Relaxed point defects in Be13C5N2 (Pnma)

Each is one defect in a periodic cell, named by the atoms that it adds and removes. Nearby atoms may have rearranged, and its site needn't be the most stable one. Unless it was free, the lattice is the bulk crystal's, which may come from another functional.

One interstitial H atom (Be312C120HN48, charge -1), loosely relaxed in r2SCAN:
481
Lattice="0 0 10.4083 0 -9.0229 5.2041 34.6118 0 0" pbc="T T T"
Be 14.185 -0.751 0.436
N 23.456 -0.753 0.433
Be 30.212 -0.754 0.445
Be 33.972 -0.754 0.434
Be 6.987 -0.774 0.455
Be 10.252 -0.773 0.466
Be 22.948 -2.256 1.323
C 30.84 -2.257 1.304
Be 32.728 -2.258 1.302
Be 11.672 -2.246 1.335
N 6.102 -0.859 2.113
Be 0.618 -3.763 2.17
Be 8.781 -3.767 2.173
C 11.059 -3.751 2.172
Be 20.451 -3.76 2.173
Be 24.332 -3.761 2.172
N 25.966 -3.761 2.171
C 33.34 -3.762 2.169
Be 0.619 -0.756 2.168
Be 4.357 -0.79 2.162
Be 8.752 -0.757 2.168
C 11.087 -0.758 2.162
Be 16.684 -0.752 2.167
C 18.572 -0.752 2.167
Be 20.451 -0.752 2.173
Be 24.332 -0.753 2.172
N 25.966 -0.753 2.171
Be 27.576 -0.753 2.163
Be 31.472 -0.753 2.163
C 33.34 -0.754 2.169
Be 12.931 -0.749 2.157
C 1.228 -5.265 3.042
Be 21.704 -5.264 3.045
N 28.454 -5.265 3.037
Be 33.973 -5.265 3.039
C 1.228 -2.261 3.035
Be 3.123 -2.267 3.038
N 8.625 -2.26 3.019
Be 10.262 -2.251 2.995
Be 14.177 -2.256 3.031
C 16.068 -2.256 3.035
Be 17.943 -2.256 3.034
Be 21.704 -2.257 3.045
C 23.575 -2.257 3.033
Be 25.757 -2.257 3.033
N 28.454 -2.257 3.037
Be 30.236 -2.257 3.026
Be 33.973 -2.258 3.036
Be 6.992 -2.237 3.006
Be 3.122 -5.264 3.053
Be 1.864 -6.768 3.914
C 3.724 -6.768 3.927
C 13.564 -6.767 3.903
C 21.069 -6.768 3.904
Be 28.97 -6.768 3.927
Be 32.725 -6.769 3.905
Be 1.865 -3.761 3.905
C 3.745 -3.761 3.903
Be 5.676 -3.761 3.924
Be 11.654 -3.758 3.885
C 13.556 -3.758 3.906
Be 15.438 -3.759 3.903
Be 19.189 -3.76 3.902
C 21.069 -3.76 3.904
Be 22.976 -3.76 3.878
Be 28.97 -3.761 3.927
C 30.83 -3.761 3.901
Be 32.724 -3.761 3.903
Be 1.864 -0.756 3.898
C 3.725 -0.759 3.891
Be 11.671 -0.762 3.884
C 13.559 -0.753 3.907
Be 15.436 -0.752 3.903
Be 19.188 -0.752 3.902
C 21.069 -0.752 3.904
Be 22.976 -0.752 3.878
Be 28.97 -0.753 3.927
C 30.83 -0.753 3.9
Be 32.725 -0.753 3.903
Be 5.7 -0.719 3.861
Be 5.642 -6.769 3.963
Be 4.392 -2.236 4.74
Be 0.62 -8.273 4.774
Be 4.392 -8.279 4.787
C 6.264 -8.278 4.799
Be 8.398 -8.278 4.777
Be 12.948 -8.27 4.771
N 25.949 -8.272 4.772
Be 27.586 -8.272 4.772
Be 31.465 -8.272 4.778
C 33.337 -8.272 4.773
Be 0.62 -5.264 4.774
Be 4.392 -5.257 4.787
C 6.264 -5.257 4.8
Be 8.398 -5.256 4.778
N 11.175 -5.268 4.761
Be 12.948 -5.263 4.771
Be 16.687 -5.264 4.768
C 18.57 -5.264 4.769
Be 20.444 -5.263 4.764
Be 24.343 -5.265 4.762
N 25.949 -5.265 4.772
Be 27.586 -5.265 4.772
Be 31.465 -5.264 4.778
C 33.338 -5.264 4.773
Be 0.619 -2.257 4.771
Be 8.383 -2.259 4.759
N 11.172 -2.253 4.785
Be 12.948 -2.257 4.782
Be 16.687 -2.256 4.769
C 18.57 -2.256 4.769
Be 20.444 -2.256 4.764
Be 24.343 -2.257 4.762
N 25.949 -2.257 4.772
Be 27.586 -2.257 4.772
Be 31.465 -2.257 4.776
C 33.337 -2.257 4.771
C 6.267 -2.235 4.75
C 1.232 -6.768 5.645
Be 3.128 -6.769 5.635
N 8.665 -6.767 5.638
Be 10.278 -6.767 5.599
Be 14.186 -6.768 5.638
C 16.072 -6.767 5.635
Be 17.943 -6.767 5.637
Be 21.68 -6.768 5.626
N 23.456 -6.768 5.637
Be 26.172 -6.768 5.635
C 28.334 -6.769 5.636
Be 30.212 -6.769 5.65
Be 33.973 -6.768 5.642
C 1.234 -3.759 5.639
Be 3.134 -3.75 5.629
N 8.644 -3.752 5.64
Be 14.185 -3.761 5.64
C 16.071 -3.76 5.636
Be 17.942 -3.759 5.637
Be 21.68 -3.76 5.627
N 23.456 -3.76 5.637
Be 26.172 -3.761 5.635
C 28.334 -3.761 5.636
Be 30.212 -3.761 5.649
Be 33.972 -3.759 5.638
C 1.228 -0.75 5.638
Be 3.119 -0.757 5.635
N 8.669 -0.753 5.633
Be 14.185 -0.752 5.643
C 16.072 -0.752 5.636
Be 17.942 -0.752 5.636
Be 21.68 -0.753 5.627
N 23.456 -0.753 5.637
Be 26.172 -0.753 5.635
C 28.334 -0.754 5.636
Be 30.212 -0.753 5.649
Be 33.973 -0.751 5.638
Be 7.002 -0.7 5.597
Be 7.008 -6.768 5.659
Be 6.986 -3.737 5.661
Be 10.252 -3.74 5.672
Be 10.28 -0.841 5.682
Be 1.87 -8.277 6.51
C 3.748 -8.282 6.515
Be 5.671 -8.31 6.539
Be 11.654 -8.276 6.5
C 13.571 -8.27 6.497
Be 15.44 -8.27 6.502
Be 19.191 -8.272 6.503
C 21.079 -8.271 6.501
Be 22.948 -8.272 6.527
Be 28.941 -8.272 6.481
C 30.84 -8.272 6.508
Be 32.728 -8.273 6.507
Be 1.869 -5.259 6.51
C 3.748 -5.254 6.515
Be 11.653 -5.26 6.501
C 13.571 -5.265 6.497
Be 15.44 -5.264 6.502
Be 19.191 -5.264 6.503
C 21.079 -5.264 6.501
Be 22.948 -5.264 6.527
Be 28.941 -5.264 6.481
C 30.84 -5.264 6.508
Be 32.728 -5.265 6.507
Be 5.671 -5.226 6.539
Be 11.672 -2.267 6.54
C 13.576 -2.255 6.502
Be 15.44 -2.255 6.503
Be 19.191 -2.256 6.503
C 21.079 -2.256 6.501
Be 22.948 -2.256 6.527
Be 28.941 -2.257 6.481
C 30.84 -2.257 6.508
Be 32.728 -2.256 6.506
Be 1.866 -2.25 6.503
C 3.733 -2.235 6.497
Be 5.619 -2.216 6.463
N 6.102 -3.653 7.317
Be 0.621 -6.769 7.374
Be 4.35 -6.768 7.362
N 6.11 -6.768 7.367
Be 8.979 -6.768 7.351
C 11.059 -6.767 7.354
Be 12.92 -6.767 7.351
Be 16.684 -6.768 7.371
C 18.572 -6.767 7.371
Be 20.451 -6.767 7.377
Be 24.332 -6.768 7.376
N 25.966 -6.769 7.376
Be 27.576 -6.769 7.367
Be 31.472 -6.768 7.368
C 33.339 -6.768 7.374
Be 0.619 -3.759 7.372
Be 8.75 -3.755 7.374
C 11.087 -3.753 7.366
Be 12.931 -3.762 7.361
Be 16.684 -3.76 7.371
C 18.572 -3.76 7.371
Be 20.451 -3.76 7.377
Be 24.332 -3.761 7.376
N 25.966 -3.761 7.375
Be 27.576 -3.761 7.367
Be 31.472 -3.76 7.367
C 33.34 -3.76 7.373
Be 4.356 -3.722 7.365
Be 0.618 -0.752 7.374
C 11.06 -0.76 7.377
Be 12.925 -0.752 7.367
Be 16.685 -0.752 7.371
C 18.573 -0.752 7.371
Be 20.451 -0.752 7.377
Be 24.332 -0.753 7.376
N 25.966 -0.753 7.375
Be 27.576 -0.753 7.367
Be 31.472 -0.752 7.368
C 33.34 -0.752 7.374
Be 4.365 -0.725 7.378
N 6.137 -0.723 7.371
Be 8.78 -0.745 7.376
C 1.227 -8.274 8.24
Be 3.126 -8.285 8.241
N 8.717 -8.322 8.224
Be 10.329 -8.307 8.186
Be 14.174 -8.27 8.232
C 16.066 -8.271 8.238
Be 17.943 -8.271 8.238
Be 21.704 -8.272 8.25
C 23.575 -8.272 8.237
Be 25.757 -8.272 8.237
N 28.454 -8.272 8.241
Be 30.236 -8.273 8.23
Be 33.975 -8.272 8.241
C 1.227 -5.263 8.24
Be 3.126 -5.252 8.241
Be 14.174 -5.265 8.232
C 16.066 -5.264 8.238
Be 17.943 -5.263 8.238
Be 21.704 -5.264 8.25
C 23.575 -5.265 8.237
Be 25.757 -5.265 8.237
N 28.454 -5.264 8.241
Be 30.236 -5.265 8.23
Be 33.975 -5.264 8.241
N 8.715 -5.214 8.225
Be 10.327 -5.227 8.188
C 1.228 -2.253 8.24
Be 6.991 -2.273 8.209
N 8.624 -2.25 8.224
Be 10.262 -2.261 8.2
Be 14.177 -2.256 8.235
C 16.068 -2.256 8.239
Be 17.943 -2.256 8.238
Be 21.704 -2.257 8.25
C 23.575 -2.257 8.237
Be 25.757 -2.257 8.237
N 28.454 -2.257 8.241
Be 30.236 -2.257 8.23
Be 33.973 -2.255 8.24
Be 3.123 -2.247 8.242
Be 7.15 -7.903 8.449
Be 7.148 -5.635 8.449
Be 1.871 -6.768 9.108
C 3.71 -6.768 9.105
H 7.601 -6.768 9.053
Be 11.667 -6.768 9.078
C 13.554 -6.767 9.106
Be 15.435 -6.767 9.105
Be 19.188 -6.768 9.106
C 21.069 -6.767 9.109
Be 22.976 -6.768 9.083
Be 28.97 -6.768 9.131
C 30.83 -6.768 9.105
Be 32.725 -6.769 9.107
Be 1.864 -3.758 9.102
C 3.726 -3.754 9.094
Be 5.702 -3.795 9.065
C 13.559 -3.759 9.111
Be 15.436 -3.76 9.107
Be 19.188 -3.76 9.106
C 21.069 -3.76 9.108
Be 22.976 -3.76 9.083
Be 28.97 -3.761 9.131
C 30.83 -3.761 9.104
Be 32.725 -3.761 9.107
Be 11.672 -3.75 9.088
Be 1.865 -0.753 9.109
C 3.744 -0.752 9.108
Be 5.675 -0.752 9.127
Be 11.654 -0.754 9.089
C 13.556 -0.753 9.11
Be 15.438 -0.752 9.107
Be 19.189 -0.752 9.106
C 21.07 -0.752 9.108
Be 22.976 -0.752 9.083
Be 28.97 -0.753 9.131
C 30.83 -0.753 9.105
Be 32.724 -0.753 9.108
Be 5.5 -6.769 9.168
Be 4.393 -2.276 9.945
Be 0.623 -8.272 9.975
Be 4.361 -8.308 9.984
C 6.178 -8.281 9.983
Be 8.707 -8.31 9.984
N 11.178 -8.27 9.971
Be 12.945 -8.272 9.983
Be 16.686 -8.271 9.972
C 18.569 -8.271 9.973
Be 20.444 -8.271 9.968
Be 24.343 -8.272 9.966
N 25.949 -8.272 9.976
Be 27.586 -8.272 9.976
Be 31.466 -8.272 9.981
C 33.336 -8.272 9.975
Be 0.623 -5.266 9.976
C 6.178 -5.255 9.984
N 11.178 -5.264 9.972
Be 12.946 -5.262 9.983
Be 16.686 -5.264 9.972
C 18.569 -5.264 9.973
Be 20.444 -5.263 9.968
Be 24.343 -5.265 9.966
N 25.949 -5.265 9.976
Be 27.586 -5.265 9.976
Be 31.466 -5.265 9.981
C 33.336 -5.265 9.975
Be 4.362 -5.228 9.984
Be 8.699 -5.225 9.984
Be 0.619 -2.258 9.975
C 6.267 -2.277 9.955
Be 8.382 -2.255 9.963
N 11.172 -2.259 9.988
Be 12.948 -2.254 9.986
Be 16.687 -2.257 9.973
C 18.57 -2.256 9.973
Be 20.444 -2.256 9.968
Be 24.343 -2.257 9.966
N 25.949 -2.257 9.976
Be 27.586 -2.257 9.976
Be 31.465 -2.257 9.981
C 33.337 -2.257 9.975
Be 7.146 -6.769 10.394
C 1.228 -6.768 10.845
Be 14.181 -6.768 10.845
C 16.069 -6.767 10.839
Be 17.942 -6.767 10.84
Be 21.68 -6.768 10.831
N 23.456 -6.768 10.841
Be 26.172 -6.768 10.839
C 28.334 -6.769 10.84
Be 33.975 -6.768 10.843
C 1.228 -3.764 10.842
Be 3.12 -3.757 10.84
Be 7.001 -3.812 10.805
N 8.668 -3.759 10.838
Be 14.185 -3.76 10.847
C 16.072 -3.76 10.84
Be 17.942 -3.76 10.841
Be 21.68 -3.76 10.831
N 23.456 -3.76 10.842
Be 26.172 -3.761 10.839
C 28.334 -3.761 10.84
Be 33.973 -3.763 10.842
C 1.233 -0.755 10.843
Be 3.134 -0.764 10.833
N 8.644 -0.76 10.842
C 16.071 -0.752 10.84
Be 17.942 -0.752 10.841
Be 21.68 -0.753 10.831
Be 26.172 -0.753 10.839
C 28.334 -0.754 10.84
Be 3.131 -6.769 10.851
N 8.738 -6.767 10.853
Be 10.332 -6.764 10.887
Be 30.212 -6.769 10.853
Be 30.212 -3.762 10.853
Be 10.28 -3.676 10.884
Be 1.867 -8.268 11.716
C 3.733 -8.263 11.724
Be 11.645 -8.285 11.734
C 13.57 -8.273 11.704
Be 15.439 -8.272 11.706
Be 19.191 -8.272 11.707
C 21.079 -8.271 11.705
Be 22.948 -8.272 11.731
Be 28.941 -8.272 11.685
C 30.84 -8.272 11.712
Be 32.728 -8.272 11.71
Be 5.661 -8.198 11.689
Be 1.868 -5.269 11.716
C 3.734 -5.273 11.723
Be 5.663 -5.342 11.689
C 13.57 -5.261 11.705
Be 15.439 -5.262 11.707
Be 19.191 -5.264 11.707
C 21.079 -5.264 11.705
Be 22.948 -5.264 11.731
Be 28.941 -5.265 11.685
C 30.84 -5.265 11.712
Be 32.729 -5.266 11.71
Be 11.647 -5.249 11.735
Be 1.866 -2.264 11.708
C 3.733 -2.278 11.702
Be 5.621 -2.295 11.67
C 13.576 -2.257 11.706
Be 15.44 -2.256 11.708
Be 19.191 -2.256 11.707
C 21.079 -2.256 11.705
Be 28.941 -2.257 11.685
Be 0.619 -6.769 12.581
Be 4.35 -6.768 12.628
Be 8.778 -6.767 12.567
C 11.08 -6.766 12.578
Be 12.926 -6.767 12.561
Be 16.684 -6.768 12.575
C 18.572 -6.767 12.575
Be 20.451 -6.767 12.581
Be 24.333 -6.768 12.58
N 25.966 -6.769 12.58
Be 27.576 -6.769 12.571
Be 31.472 -6.768 12.573
C 33.34 -6.768 12.579
Be 4.366 -3.787 12.581
N 6.137 -3.791 12.575
Be 12.925 -3.758 12.571
Be 16.685 -3.76 12.575
C 18.573 -3.76 12.575
Be 27.576 -3.761 12.571
Be 31.472 -3.761 12.572
N 6.097 -6.769 12.687
N 8.627 -8.266 13.433
Be 10.267 -8.264 13.426
Be 14.177 -8.271 13.435
C 16.067 -8.272 13.442
Be 17.944 -8.271 13.442
C 23.575 -8.272 13.442
Be 25.757 -8.272 13.441
N 28.454 -8.272 13.445
Be 30.236 -8.272 13.434
Be 33.973 -8.272 13.448
Be 6.995 -8.23 13.448
N 8.627 -5.268 13.434
Be 10.267 -5.27 13.426
Be 14.177 -5.264 13.436
C 16.067 -5.263 13.442
Be 17.943 -5.263 13.442
C 23.575 -5.265 13.441
Be 25.757 -5.265 13.441
Be 30.236 -5.265 13.434
C 1.228 -8.272 13.45
Be 3.122 -8.273 13.462
Be 21.704 -8.272 13.454
Be 6.995 -5.304 13.45
Be 11.681 -6.767 14.274
Be 15.438 -6.767 14.31
Be 19.188 -6.768 14.31
Be 22.976 -6.768 14.287
C 30.83 -6.768 14.31
N 11.175 -8.265 15.169
Be 16.687 -8.271 15.176
C 18.57 -8.271 15.177
Be 20.444 -8.271 15.172
Be 24.343 -8.272 15.17
